Relaxed structures from a DFT study of the reaction O-H* + O-Si(OEt)3* → (O)2Si(OEt)2* + EtOH (later ligand exchange; following O-H* + Si(OEt)4 → O-Si(OEt)3* + EtOH; the grafted Si is bonded to one O of the surface) on hydroxylated α-Al2O3(0001), with 15.3 bridging OH per nm²

They can include metastable forms and reference structures, such as a clean host or a free molecule. Learned potentials proposed many of the starting structures, and made any amorphous part.

A slab (Al49C6H35O87Si), relaxed in r2SCAN+rVV10 with the first 35 atoms held:
178
Lattice="12.5758 0 0 -6.2879 10.891 0 0 0 22.5" pbc="T T F"
Al 0.001 0 6
Al 8.085 1.556 6
Al 3.594 3.112 6
Al -0.897 4.668 6
Al 7.187 6.224 6
Al 2.696 7.78 6
Al -1.796 9.335 6
O 11.002 0.59 6.137
O 1.299 1.069 6.137
O 3.871 1.453 6.137
O 6.511 2.146 6.137
O 9.383 2.625 6.137
O -0.621 3.009 6.137
O 2.019 3.702 6.137
O 4.892 4.181 6.137
O 7.464 4.565 6.137
O -2.472 5.258 6.137
O 0.401 5.737 6.137
O 2.972 6.121 6.137
O 5.612 6.814 6.137
O -4.091 7.293 6.137
O -1.519 7.677 6.137
O 1.121 8.369 6.137
O 3.994 8.848 6.137
O 6.565 9.233 6.137
O -3.37 9.925 6.137
O -0.498 10.404 6.137
O 2.074 10.789 6.137
Al 5.391 1.038 7.002
Al 0.899 2.594 7.002
Al 8.984 4.149 7.002
Al 4.492 5.705 7.002
Al 0.001 7.261 7.002
Al -4.491 8.817 7.002
Al 3.594 10.373 7.002
Al 2.696 0.519 7.28
Al 10.78 2.075 7.281
Al 6.289 3.631 7.281
Al 1.797 5.187 7.281
Al -2.695 6.742 7.28
Al 5.39 8.299 7.282
Al 0.899 9.855 7.28
O 4.275 0.065 8.279
O 6.79 0.559 8.278
O 9.599 0.933 8.28
O -0.215 1.622 8.281
O 2.298 2.115 8.277
O 5.107 2.488 8.278
O 7.869 3.176 8.281
O 10.382 3.671 8.276
O 0.617 4.047 8.281
O 3.376 4.734 8.284
O 5.89 5.226 8.275
O 8.699 5.6 8.278
O -1.112 6.287 8.28
O 1.4 6.783 8.277
O 4.203 7.153 8.285
O 6.969 7.846 8.278
O -3.094 8.339 8.275
O -0.282 8.711 8.278
O 2.478 9.402 8.278
O 4.993 9.896 8.278
O -4.775 10.269 8.279
Al 3.596 3.11 9.149
Al -0.897 4.665 9.148
Al 7.184 6.222 9.148
Al 2.691 7.783 9.15
Al -1.795 9.333 9.149
Al 0.002 0 9.153
Al 8.087 1.554 9.154
Al 5.391 1.036 9.611
Al 0.898 2.595 9.611
Al 8.981 4.148 9.609
Al 4.484 5.707 9.617
Al 0 7.263 9.611
Al -4.494 8.82 9.609
Al 3.593 10.375 9.612
O -1.531 7.895 10.449
O 8.362 0.121 10.465
O 11.188 0.48 10.471
O 1.115 0.967 10.468
O 3.873 1.675 10.463
O 6.698 2.032 10.468
O 9.199 2.521 10.469
O -0.623 3.236 10.458
O 2.207 3.584 10.47
O 4.711 4.074 10.462
O 7.465 4.788 10.462
O -2.286 5.145 10.463
O 0.225 5.645 10.481
O 2.949 6.337 10.484
O 5.8 6.701 10.46
O 8.296 7.188 10.459
O 1.313 8.252 10.468
O 3.811 8.743 10.456
O 6.567 9.46 10.464
O -3.187 9.814 10.468
O -0.685 10.296 10.462
Al 2.699 0.518 11.386
Al 10.782 2.078 11.389
Al 6.296 3.628 11.385
Al 1.802 5.165 11.409
Al -2.703 6.74 11.37
Al 5.398 8.301 11.391
Al 0.9 9.851 11.387
Al 12.556 0.024 11.727
Al 8.066 1.571 11.729
Al 3.584 3.127 11.717
Al -0.914 4.692 11.716
Al 7.161 6.245 11.718
Al 2.695 7.797 11.715
Al -1.816 9.355 11.72
H -0.611 6.892 12.549
O 4.245 7.327 12.518
O -0.272 8.878 12.523
O 6.932 0.443 12.6
O 9.61 1.103 12.572
O -0.415 1.553 12.626
O 2.46 2.003 12.619
H 0.336 2.172 12.631
O 5.121 2.654 12.568
O 7.666 3.097 12.63
O -2.036 3.567 12.615
O 0.623 4.233 12.557
O 3.187 4.653 12.612
O 6.043 5.11 12.608
H 3.929 5.282 12.625
O 8.706 5.767 12.563
O -1.317 6.228 12.612
O 6.78 7.77 12.624
O -2.947 8.224 12.601
H 7.54 8.376 12.638
O 2.273 9.314 12.622
O 5.148 9.783 12.615
O -4.764 10.443 12.572
O -2.217 10.875 12.63
H 4.837 0.583 12.65
H 8.42 3.71 12.651
H 3.027 9.927 12.668
O 1.622 6.705 12.762
H 7.261 0.133 13.447
H 2.882 1.696 13.426
H -1.631 3.283 13.439
H 6.44 4.829 13.436
H -2.572 7.942 13.437
H 5.544 9.449 13.423
H 9.77 1.358 13.48
H 5.296 2.918 13.47
H 0.752 4.488 13.481
H 8.862 6.041 13.466
H 4.299 7.442 13.47
H -0.03 8.834 13.455
H -4.606 10.711 13.476
Si 1.599 6.753 14.367
H 1.056 2.644 14.92
H 2.958 4.247 14.938
O 0.476 7.813 14.936
O 1.183 5.304 15.027
H -1.318 6.79 15.03
O 3.047 7.224 14.973
H -1.731 9.292 15.049
H 4.031 9.687 15.27
H 2.285 9.767 15.509
C 2.114 4.382 15.619
C -0.719 7.471 15.646
C 1.404 3.071 15.863
C -1.472 8.745 15.96
C 3.221 9.433 15.957
C 3.176 7.94 16.202
H 2.086 2.358 16.332
H 0.545 3.21 16.522
H -2.395 8.515 16.497
H 2.482 4.81 16.558
H -0.454 6.937 16.564
H -0.865 9.402 16.585
H 4.101 7.593 16.672
H 2.347 7.691 16.875
H 3.38 9.967 16.898

A slab (Al49C6H35O87Si), relaxed in r2SCAN+rVV10 with the first 35 atoms held:
178
Lattice="12.5758 0 0 -6.2879 10.891 0 0 0 22.5" pbc="T T F"
Al 0.001 0 6
Al 8.085 1.556 6
Al 3.594 3.112 6
Al -0.897 4.668 6
Al 7.187 6.224 6
Al 2.696 7.78 6
Al -1.796 9.335 6
O 11.002 0.59 6.137
O 1.299 1.069 6.137
O 3.871 1.453 6.137
O 6.511 2.146 6.137
O 9.383 2.625 6.137
O -0.621 3.009 6.137
O 2.019 3.702 6.137
O 4.892 4.181 6.137
O 7.464 4.565 6.137
O -2.472 5.258 6.137
O 0.401 5.737 6.137
O 2.972 6.121 6.137
O 5.612 6.814 6.137
O -4.091 7.293 6.137
O -1.519 7.677 6.137
O 1.121 8.369 6.137
O 3.994 8.848 6.137
O 6.565 9.233 6.137
O -3.37 9.925 6.137
O -0.498 10.404 6.137
O 2.074 10.789 6.137
Al 5.391 1.038 7.002
Al 0.899 2.594 7.002
Al 8.984 4.149 7.002
Al 4.492 5.705 7.002
Al 0.001 7.261 7.002
Al -4.491 8.817 7.002
Al 3.594 10.373 7.002
Al 2.696 0.519 7.28
Al 10.78 2.075 7.281
Al 6.289 3.631 7.282
Al 1.797 5.187 7.282
Al -2.695 6.742 7.281
Al 5.39 8.299 7.282
Al 0.899 9.855 7.28
O 4.276 0.065 8.278
O 6.79 0.56 8.279
O 9.599 0.933 8.28
O -0.215 1.622 8.28
O 2.299 2.115 8.276
O 5.107 2.488 8.278
O 7.869 3.177 8.282
O 10.382 3.671 8.276
O 0.616 4.047 8.281
O 3.376 4.735 8.285
O 5.89 5.226 8.276
O 8.699 5.601 8.279
O -1.112 6.287 8.282
O 1.399 6.783 8.278
O 4.203 7.153 8.285
O 6.969 7.845 8.278
O -3.093 8.339 8.275
O -0.282 8.711 8.278
O 2.478 9.402 8.279
O 4.993 9.895 8.277
O -4.774 10.269 8.278
Al 3.596 3.109 9.149
Al -0.898 4.664 9.15
Al 7.184 6.221 9.148
Al -1.795 9.333 9.148
Al 0.002 0 9.151
Al 8.088 1.555 9.153
Al 2.691 7.783 9.15
Al 5.391 1.037 9.61
Al 0.897 2.595 9.61
Al 8.981 4.149 9.61
Al 4.482 5.707 9.619
Al 0 7.263 9.611
Al -4.495 8.819 9.609
Al 3.594 10.374 9.612
O 8.364 0.121 10.465
O 11.188 0.482 10.468
O 1.115 0.966 10.466
O 3.874 1.674 10.462
O 6.698 2.033 10.469
O 9.199 2.522 10.469
O -0.624 3.236 10.456
O 2.208 3.581 10.466
O 4.71 4.075 10.463
O 7.464 4.788 10.464
O -2.285 5.145 10.465
O 0.225 5.645 10.484
O 2.946 6.337 10.487
O 5.799 6.701 10.461
O 8.296 7.188 10.46
O -1.53 7.896 10.45
O 1.312 8.253 10.469
O 3.809 8.741 10.456
O 6.566 9.459 10.462
O -3.186 9.813 10.467
O -0.685 10.297 10.46
Al 2.699 0.517 11.382
Al 10.783 2.079 11.387
Al 6.294 3.629 11.387
Al 1.803 5.16 11.408
Al -2.703 6.74 11.372
Al 5.397 8.302 11.392
Al 0.901 9.853 11.384
Al 12.557 0.024 11.723
Al 8.065 1.573 11.728
Al 3.581 3.127 11.718
Al -0.911 4.693 11.72
Al 7.16 6.247 11.72
Al 2.691 7.796 11.717
Al -1.814 9.355 11.718
O 0.628 4.226 12.55
H -0.611 6.892 12.549
O 4.241 7.327 12.517
O -0.268 8.878 12.523
O 6.933 0.442 12.6
H 4.84 0.584 12.648
O 9.609 1.107 12.574
O -0.416 1.551 12.626
O 2.463 1.994 12.619
H 0.334 2.169 12.642
O 5.119 2.656 12.571
O 7.666 3.098 12.631
O -2.034 3.566 12.616
H 8.419 3.713 12.649
O 3.18 4.65 12.611
O 6.043 5.112 12.612
H 3.922 5.277 12.633
O 8.706 5.768 12.565
O -1.318 6.229 12.614
O 6.776 7.771 12.627
O -2.946 8.225 12.602
H 7.531 8.383 12.644
O 2.278 9.317 12.625
O 5.139 9.788 12.597
H 3.034 9.93 12.65
O -4.765 10.439 12.569
O -2.214 10.874 12.629
O 1.611 6.714 12.774
H 7.269 0.132 13.445
H 2.904 1.675 13.41
H -1.622 3.282 13.436
H 6.446 4.826 13.435
H -2.567 7.943 13.437
H 5.494 9.477 13.432
H 9.765 1.387 13.475
H 5.279 2.929 13.473
H 0.79 4.439 13.48
H 8.864 6.043 13.467
H 4.314 7.407 13.471
H -0.01 8.873 13.451
H -4.61 10.715 13.472
Si 1.582 6.783 14.373
O 1.06 5.343 14.976
H -1.272 6.947 15.028
O 3.05 7.13 15.011
O 0.549 7.93 14.957
H -1.652 9.452 14.959
H 2.415 3.069 15.137
H 3.886 9.665 15.059
H 3.554 4.384 15.424
H 5.231 8.579 15.473
C -0.678 7.638 15.638
C 4.295 9.014 15.834
C 2.728 3.822 15.861
C -1.416 8.934 15.891
C 1.569 4.745 16.168
C 3.306 7.919 16.171
H -2.351 8.735 16.419
H 2.371 8.351 16.543
H -0.811 9.603 16.506
H 0.74 4.193 16.62
H -0.454 7.13 16.583
H 4.518 9.614 16.719
H 3.067 3.324 16.773
H 1.872 5.524 16.878
H 3.712 7.259 16.945

A slab (Al49C6H35O87Si), relaxed in r2SCAN+rVV10 with the first 35 atoms held:
178
Lattice="12.5758 0 0 -6.2879 10.891 0 0 0 22.5" pbc="T T F"
Al 0.001 0 6
Al 8.085 1.556 6
Al 3.594 3.112 6
Al -0.897 4.668 6
Al 7.187 6.224 6
Al 2.696 7.78 6
Al -1.796 9.335 6
O 11.002 0.59 6.137
O 1.299 1.069 6.137
O 3.871 1.453 6.137
O 6.511 2.146 6.137
O 9.383 2.625 6.137
O -0.621 3.009 6.137
O 2.019 3.702 6.137
O 4.892 4.181 6.137
O 7.464 4.565 6.137
O -2.472 5.258 6.137
O 0.401 5.737 6.137
O 2.972 6.121 6.137
O 5.612 6.814 6.137
O -4.091 7.293 6.137
O -1.519 7.677 6.137
O 1.121 8.369 6.137
O 3.994 8.848 6.137
O 6.565 9.233 6.137
O -3.37 9.925 6.137
O -0.498 10.404 6.137
O 2.074 10.789 6.137
Al 5.391 1.038 7.002
Al 0.899 2.594 7.002
Al 8.984 4.149 7.002
Al 4.492 5.705 7.002
Al 0.001 7.261 7.002
Al -4.491 8.817 7.002
Al 3.594 10.373 7.002
Al 2.696 0.519 7.28
Al 10.78 2.075 7.281
Al 6.289 3.631 7.281
Al 1.797 5.187 7.281
Al -2.694 6.742 7.281
Al 5.39 8.299 7.282
Al 0.899 9.855 7.28
O 4.276 0.065 8.278
O 6.79 0.559 8.278
O 9.599 0.933 8.28
O -0.215 1.622 8.281
O 2.298 2.115 8.276
O 5.108 2.488 8.278
O 7.869 3.177 8.281
O 10.382 3.671 8.277
O 0.616 4.047 8.281
O 3.376 4.735 8.284
O 5.89 5.226 8.275
O 8.699 5.6 8.278
O -1.112 6.286 8.281
O 1.399 6.783 8.278
O 4.203 7.153 8.286
O 6.969 7.846 8.278
O -3.094 8.339 8.275
O -0.281 8.712 8.278
O 2.478 9.402 8.279
O 4.993 9.895 8.279
O -4.775 10.269 8.278
Al 3.596 3.109 9.147
Al 7.184 6.222 9.147
Al 2.69 7.782 9.15
Al -1.795 9.333 9.15
Al 0.002 0 9.153
Al 8.088 1.554 9.154
Al -0.897 4.665 9.151
Al 5.391 1.035 9.61
Al 0.897 2.594 9.61
Al 8.981 4.149 9.61
Al 4.483 5.708 9.617
Al -0.001 7.264 9.613
Al -4.493 8.819 9.608
Al 3.593 10.374 9.613
O -1.53 7.896 10.449
O 8.363 0.121 10.466
O 11.187 0.481 10.471
O 1.114 0.966 10.466
O 3.873 1.675 10.46
O 6.698 2.033 10.468
O 9.199 2.522 10.469
O -0.621 3.237 10.459
O 2.207 3.583 10.465
O 4.709 4.076 10.463
O 7.464 4.787 10.464
O -2.285 5.145 10.465
O 0.225 5.647 10.485
O 2.944 6.336 10.484
O 5.803 6.701 10.457
O 8.296 7.188 10.46
O 1.312 8.254 10.47
O 3.811 8.74 10.459
O 6.567 9.459 10.463
O -3.187 9.813 10.465
O -0.686 10.297 10.461
Al 2.699 0.515 11.382
Al 10.784 2.08 11.387
Al 6.293 3.629 11.383
Al 1.802 5.161 11.406
Al -2.702 6.741 11.373
Al 5.401 8.304 11.388
Al 0.897 9.853 11.389
Al 12.558 0.026 11.727
Al 8.065 1.573 11.728
Al 3.58 3.123 11.714
Al -0.913 4.696 11.723
Al 7.163 6.244 11.716
Al 2.691 7.797 11.715
Al -1.816 9.354 11.722
O 4.246 7.33 12.502
O -0.272 8.883 12.524
O 6.934 0.444 12.602
O 9.609 1.107 12.573
O -0.414 1.553 12.629
O 2.453 1.996 12.605
H 0.339 2.169 12.638
O 5.119 2.655 12.566
O 7.663 3.1 12.63
O -2.034 3.565 12.616
H 8.416 3.716 12.649
O 0.628 4.238 12.559
O 3.181 4.648 12.612
O 6.038 5.115 12.612
H 3.936 5.26 12.619
O 8.704 5.765 12.564
O -1.326 6.225 12.619
H -0.616 6.887 12.582
O 6.777 7.768 12.627
O -2.948 8.222 12.601
H 7.535 8.377 12.646
O 2.286 9.322 12.621
O 5.142 9.789 12.606
H 3.038 9.939 12.633
O -4.765 10.437 12.568
O -2.22 10.875 12.628
H 4.833 0.583 12.651
O 1.618 6.724 12.779
H 7.267 0.129 13.445
H 2.859 1.702 13.423
H -1.622 3.28 13.436
H 6.444 4.823 13.432
H 4.374 7.261 13.447
H -2.559 7.937 13.431
H 5.505 9.471 13.436
H 9.766 1.383 13.476
H 5.294 2.91 13.471
H 0.78 4.472 13.485
H 8.866 6.043 13.465
H -0.037 8.846 13.459
H -4.595 10.696 13.473
Si 1.646 6.783 14.38
O 0.637 7.977 14.906
H 3.397 9.086 14.853
H 3.093 3.592 14.999
O 1.103 5.367 15.005
O 3.118 7.043 15.057
H 5.631 7.932 15.094
H 1.556 2.742 15.173
H -1.769 6.935 15.318
H -1.898 8.712 15.335
C 3.556 8.298 15.595
C 2.279 3.374 15.693
C -1.553 7.838 15.894
C 5.018 8.18 15.965
C 1.63 4.667 16.134
C -0.063 7.934 16.147
H 5.378 9.124 16.38
H 2.953 8.542 16.478
H 2.667 2.831 16.557
H 2.355 5.301 16.654
H 0.275 7.081 16.746
H 5.164 7.397 16.711
H 0.18 8.847 16.699
H 0.794 4.471 16.812
H -2.104 7.798 16.836

A slab (Al49C6H35O87Si), relaxed in r2SCAN+rVV10 with the first 35 atoms held:
178
Lattice="12.5758 0 0 -6.2879 10.891 0 0 0 22.5" pbc="T T F"
Al 0.001 0 6
Al 8.085 1.556 6
Al 3.594 3.112 6
Al -0.897 4.668 6
Al 7.187 6.224 6
Al 2.696 7.78 6
Al -1.796 9.335 6
O 11.002 0.59 6.137
O 1.299 1.069 6.137
O 3.871 1.453 6.137
O 6.511 2.146 6.137
O 9.383 2.625 6.137
O -0.621 3.009 6.137
O 2.019 3.702 6.137
O 4.892 4.181 6.137
O 7.464 4.565 6.137
O -2.472 5.258 6.137
O 0.401 5.737 6.137
O 2.972 6.121 6.137
O 5.612 6.814 6.137
O -4.091 7.293 6.137
O -1.519 7.677 6.137
O 1.121 8.369 6.137
O 3.994 8.848 6.137
O 6.565 9.233 6.137
O -3.37 9.925 6.137
O -0.498 10.404 6.137
O 2.074 10.788 6.137
Al 5.39 1.038 7.002
Al 0.899 2.594 7.002
Al 8.984 4.149 7.002
Al 4.492 5.705 7.002
Al 0.001 7.261 7.002
Al -4.49 8.817 7.002
Al 3.594 10.373 7.002
Al 2.696 0.519 7.281
Al 10.78 2.075 7.28
Al 6.289 3.631 7.281
Al 1.797 5.188 7.281
Al -2.695 6.743 7.28
Al 5.39 8.299 7.282
Al 0.899 9.855 7.28
O 4.275 0.065 8.28
O 6.79 0.559 8.279
O 9.599 0.933 8.28
O -0.215 1.622 8.28
O 2.298 2.115 8.277
O 5.107 2.488 8.278
O 7.869 3.177 8.282
O 10.382 3.671 8.276
O 0.617 4.047 8.281
O 3.376 4.734 8.285
O 5.89 5.226 8.276
O 8.699 5.601 8.278
O -1.112 6.287 8.28
O 1.4 6.783 8.278
O 4.203 7.153 8.285
O 6.969 7.846 8.279
O -3.093 8.339 8.275
O -0.282 8.712 8.279
O 2.478 9.402 8.279
O 4.993 9.896 8.278
O -4.774 10.269 8.279
Al 3.596 3.11 9.149
Al -0.897 4.665 9.147
Al 7.184 6.222 9.148
Al -1.796 9.333 9.15
Al 0.002 0 9.153
Al 8.087 1.554 9.154
Al 2.691 7.783 9.15
Al 5.391 1.035 9.611
Al 0.898 2.594 9.611
Al 8.98 4.148 9.609
Al 4.483 5.707 9.618
Al 0 7.264 9.611
Al -4.494 8.82 9.61
Al 3.594 10.374 9.612
O 8.364 0.12 10.467
O 11.188 0.481 10.469
O 1.115 0.967 10.468
O 3.873 1.674 10.464
O 6.698 2.032 10.468
O 9.198 2.522 10.469
O -0.624 3.236 10.455
O 2.207 3.583 10.469
O 4.71 4.074 10.464
O 7.464 4.788 10.463
O -2.286 5.146 10.462
O 0.224 5.645 10.481
O 2.948 6.336 10.485
O 5.8 6.701 10.46
O 8.296 7.188 10.46
O -1.53 7.895 10.45
O 1.313 8.252 10.47
O 3.81 8.741 10.456
O 6.567 9.46 10.463
O -3.187 9.813 10.469
O -0.685 10.296 10.463
Al 2.699 0.517 11.387
Al 10.782 2.078 11.387
Al 6.296 3.629 11.385
Al 1.801 5.164 11.408
Al -2.704 6.741 11.371
Al 5.398 8.302 11.393
Al 0.901 9.851 11.388
Al 12.556 0.024 11.726
Al 8.065 1.571 11.729
Al 3.583 3.125 11.717
Al -0.916 4.692 11.713
Al 7.161 6.246 11.719
Al 2.694 7.795 11.716
Al -1.814 9.354 11.722
O 4.245 7.326 12.514
O -0.269 8.878 12.525
O 6.934 0.441 12.602
O 9.61 1.107 12.575
O -0.415 1.554 12.626
O 2.459 2.002 12.62
H 0.335 2.172 12.629
O 5.122 2.654 12.568
O 7.666 3.098 12.631
O -2.036 3.567 12.614
O 0.621 4.229 12.552
O 3.185 4.65 12.614
O 6.042 5.111 12.609
H 3.928 5.278 12.628
O 8.706 5.768 12.564
O -1.317 6.227 12.613
H -0.61 6.89 12.55
O 6.777 7.77 12.627
O -2.945 8.223 12.604
H 7.534 8.381 12.644
O 2.278 9.314 12.626
O 5.14 9.788 12.602
O -4.765 10.442 12.572
O -2.217 10.874 12.631
H 4.837 0.583 12.652
H 8.419 3.712 12.65
H 3.034 9.925 12.657
O 1.621 6.701 12.763
H 7.267 0.129 13.446
H 2.878 1.695 13.429
H -1.627 3.286 13.437
H 6.44 4.828 13.436
H -2.564 7.938 13.437
H 5.496 9.473 13.436
H 9.766 1.386 13.477
H 5.297 2.916 13.471
H 0.739 4.489 13.477
H 8.863 6.042 13.467
H 4.307 7.414 13.468
H -0.018 8.835 13.454
H -4.609 10.709 13.477
Si 1.598 6.735 14.368
H 0.92 2.632 14.94
H 2.873 4.175 14.925
O 0.506 7.826 14.937
O 1.137 5.293 15.015
O 3.061 7.145 14.975
H -1.697 9.321 15.032
H -1.294 6.819 15.073
H 3.934 9.651 15.168
C 2.039 4.346 15.611
H 5.245 8.521 15.567
C -0.685 7.511 15.666
C 1.283 3.065 15.875
C 4.308 8.957 15.924
C -1.428 8.798 15.953
C 3.288 7.87 16.181
H 1.937 2.335 16.359
H 0.429 3.25 16.53
H 2.428 4.77 16.543
H 2.349 8.302 16.539
H -2.345 8.587 16.508
H -0.416 7 16.595
H -0.81 9.47 16.552
H 4.517 9.511 16.841
H 3.654 7.169 16.941

A slab (Al49C6H35O87Si), relaxed in r2SCAN+rVV10 with the first 35 atoms held:
178
Lattice="12.5758 0 0 -6.2879 10.891 0 0 0 25" pbc="T T F"
Al 0.001 0 6
Al 8.085 1.556 6
Al 3.594 3.112 6
Al -0.897 4.668 6
Al 7.187 6.224 6
Al 2.696 7.78 6
Al -1.796 9.335 6
O 11.002 0.59 6.137
O 1.299 1.069 6.137
O 3.871 1.453 6.137
O 6.511 2.146 6.137
O 9.383 2.625 6.137
O -0.621 3.009 6.137
O 2.019 3.702 6.137
O 4.892 4.181 6.137
O 7.464 4.565 6.137
O -2.472 5.258 6.137
O 0.401 5.737 6.137
O 2.972 6.121 6.137
O 5.612 6.814 6.137
O -4.091 7.293 6.137
O -1.519 7.677 6.137
O 1.121 8.369 6.137
O 3.994 8.848 6.137
O 6.565 9.233 6.137
O -3.37 9.925 6.137
O -0.498 10.404 6.137
O 2.074 10.788 6.137
Al 5.39 1.038 7.002
Al 0.899 2.594 7.002
Al 8.984 4.149 7.002
Al 4.492 5.705 7.002
Al 0.001 7.261 7.002
Al -4.49 8.817 7.002
Al 3.594 10.373 7.002
Al 2.696 0.519 7.28
Al 10.78 2.074 7.281
Al 6.289 3.631 7.281
Al 1.798 5.188 7.281
Al -2.694 6.743 7.28
Al 5.391 8.299 7.282
Al 0.899 9.855 7.28
O 4.276 0.065 8.28
O 6.79 0.559 8.279
O 9.599 0.933 8.28
O -0.215 1.622 8.28
O 2.299 2.116 8.277
O 5.107 2.488 8.278
O 7.869 3.177 8.281
O 10.382 3.671 8.276
O 0.617 4.047 8.28
O 3.376 4.734 8.284
O 5.889 5.226 8.276
O 8.699 5.601 8.278
O -1.112 6.287 8.28
O 1.4 6.783 8.278
O 4.204 7.153 8.285
O 6.969 7.846 8.278
O -3.093 8.34 8.276
O -0.281 8.712 8.279
O 2.478 9.402 8.279
O 4.993 9.895 8.278
O -4.774 10.269 8.279
Al 3.596 3.11 9.149
Al -0.896 4.665 9.147
Al 7.184 6.222 9.149
Al 0.002 0 9.152
Al 8.087 1.554 9.154
Al 2.692 7.783 9.151
Al -1.795 9.333 9.15
Al 5.391 1.035 9.611
Al 0.898 2.594 9.611
Al 8.981 4.149 9.609
Al 4.484 5.708 9.617
Al 0.001 7.264 9.611
Al -4.494 8.82 9.609
Al 3.593 10.374 9.612
O 8.364 0.12 10.466
O 11.188 0.481 10.469
O 1.115 0.967 10.468
O 3.874 1.674 10.464
O 6.698 2.032 10.468
O 9.199 2.522 10.469
O -0.624 3.236 10.456
O 2.207 3.583 10.469
O 4.71 4.075 10.463
O 7.465 4.788 10.463
O -2.286 5.146 10.463
O 0.224 5.645 10.48
O 2.948 6.336 10.484
O 5.801 6.701 10.46
O 8.296 7.189 10.46
O -1.529 7.896 10.45
O 1.313 8.252 10.47
O 3.81 8.741 10.456
O 6.567 9.46 10.463
O -3.186 9.814 10.469
O -0.684 10.296 10.463
Al 2.699 0.517 11.387
Al 10.782 2.078 11.386
Al 6.296 3.629 11.384
Al 1.801 5.164 11.408
Al -2.703 6.741 11.371
Al 5.398 8.302 11.392
Al 0.901 9.851 11.389
Al 12.557 0.024 11.726
Al 8.065 1.572 11.729
Al 3.583 3.126 11.717
Al -0.915 4.692 11.714
Al 7.161 6.247 11.719
Al 2.694 7.796 11.716
Al -1.814 9.355 11.722
O 4.246 7.325 12.514
O -0.268 8.878 12.525
O 6.934 0.442 12.601
O 9.61 1.107 12.575
O -0.414 1.553 12.626
O 2.46 2.001 12.621
H 0.337 2.172 12.629
O 5.122 2.655 12.568
O 7.666 3.098 12.631
O -2.035 3.566 12.615
O 0.621 4.23 12.552
O 3.185 4.651 12.614
O 6.043 5.111 12.609
H 3.928 5.28 12.628
O 8.707 5.768 12.563
O -1.317 6.227 12.613
H -0.61 6.891 12.551
O 6.778 7.771 12.627
O -2.944 8.223 12.604
H 7.534 8.381 12.644
O 2.278 9.314 12.626
O 5.14 9.788 12.601
O -4.765 10.442 12.572
O -2.216 10.875 12.632
H 4.838 0.583 12.652
H 8.42 3.712 12.65
H 3.033 9.927 12.657
O 1.622 6.702 12.764
H 7.265 0.13 13.447
H 2.882 1.693 13.427
H -1.622 3.282 13.434
H 6.443 4.827 13.435
H -2.563 7.937 13.437
H 5.493 9.474 13.437
H 9.763 1.391 13.476
H 5.295 2.92 13.471
H 0.739 4.492 13.476
H 8.864 6.042 13.466
H 4.31 7.413 13.468
H -0.017 8.835 13.454
H -4.608 10.709 13.477
Si 1.6 6.737 14.369
H 0.916 2.632 14.943
H 2.871 4.172 14.927
O 0.508 7.829 14.938
O 1.136 5.294 15.014
O 3.063 7.146 14.976
H -1.695 9.324 15.028
H -1.292 6.822 15.07
H 3.93 9.655 15.162
C 2.036 4.346 15.612
H 5.245 8.528 15.558
C -0.685 7.514 15.664
C 1.279 3.066 15.877
C 4.308 8.963 15.917
C -1.428 8.8 15.95
C 3.292 7.873 16.18
H 1.934 2.338 16.362
H 0.426 3.25 16.532
H 2.427 4.771 16.543
H 2.353 8.305 16.541
H -2.347 8.588 16.502
H -0.418 7.002 16.595
H -0.813 9.472 16.552
H 4.52 9.52 16.832
H 3.662 7.175 16.939
